Relaxed structures from a DFT study of a free-standing (010) film of 8 cation layers cut from monoclinic (P21/c) HfO2; bare

They can include metastable forms, forms that only their symmetry keeps from distorting, and reference structures, such as a clean host or a free molecule. Many lattices were held, and may come from another functional. Learned potentials proposed many of the starting structures, and made any amorphous part.

A film (16 Hf and 32 O atoms), relaxed in r2SCAN+rVV10:
48
Lattice="5.0868 0 0 0.8486 5.1799 0 0 0 33.9" pbc="T T F"
O 2.528 0.011 6.996
O 5.503 2.578 7.007
Hf 1.486 1.301 8.058
Hf 4.438 3.881 8.053
O 5.081 0.018 8.83
O 2.956 2.582 8.87
O 5.489 2.692 9.639
O 3.43 5.15 9.586
Hf 4.01 1.247 10.422
Hf 1.876 3.94 10.45
O 0.615 0.604 11.338
O 3.187 2.74 11.579
O 3.154 0.236 12.057
O 0.877 3.372 12.156
Hf 1.688 1.56 12.864
Hf 4.301 3.778 13.276
O 5.02 1.806 13.889
O 2.728 2.755 14.344
O 2.25 0.16 14.385
O 5.432 4.398 14.817
Hf 3.867 1.138 15.425
Hf 2.088 4.153 15.873
O 0.49 0.868 16.503
O 3.218 2.544 16.873
O 3.642 5.134 17.027
O 0.914 3.458 17.397
Hf 1.664 1.563 18.027
Hf 4.292 3.728 18.475
O 5.008 1.808 19.083
O 2.675 2.75 19.515
O 2.305 0.165 19.556
O 5.446 4.397 20.011
Hf 3.878 1.188 20.625
Hf 2.114 4.15 21.035
O 0.454 0.783 21.744
O 3.58 2.827 21.842
O 2.764 0.151 22.321
O 1.041 3.194 22.562
Hf 1.454 1.35 23.45
Hf 4.436 3.837 23.478
O 5.068 0.102 24.261
O 3.009 2.561 24.314
O 3.383 5.172 25.03
O 5.509 2.609 25.07
Hf 4.018 1.292 25.847
Hf 1.914 3.891 25.842
O 2.959 2.604 26.904
O 5.933 5.17 26.893
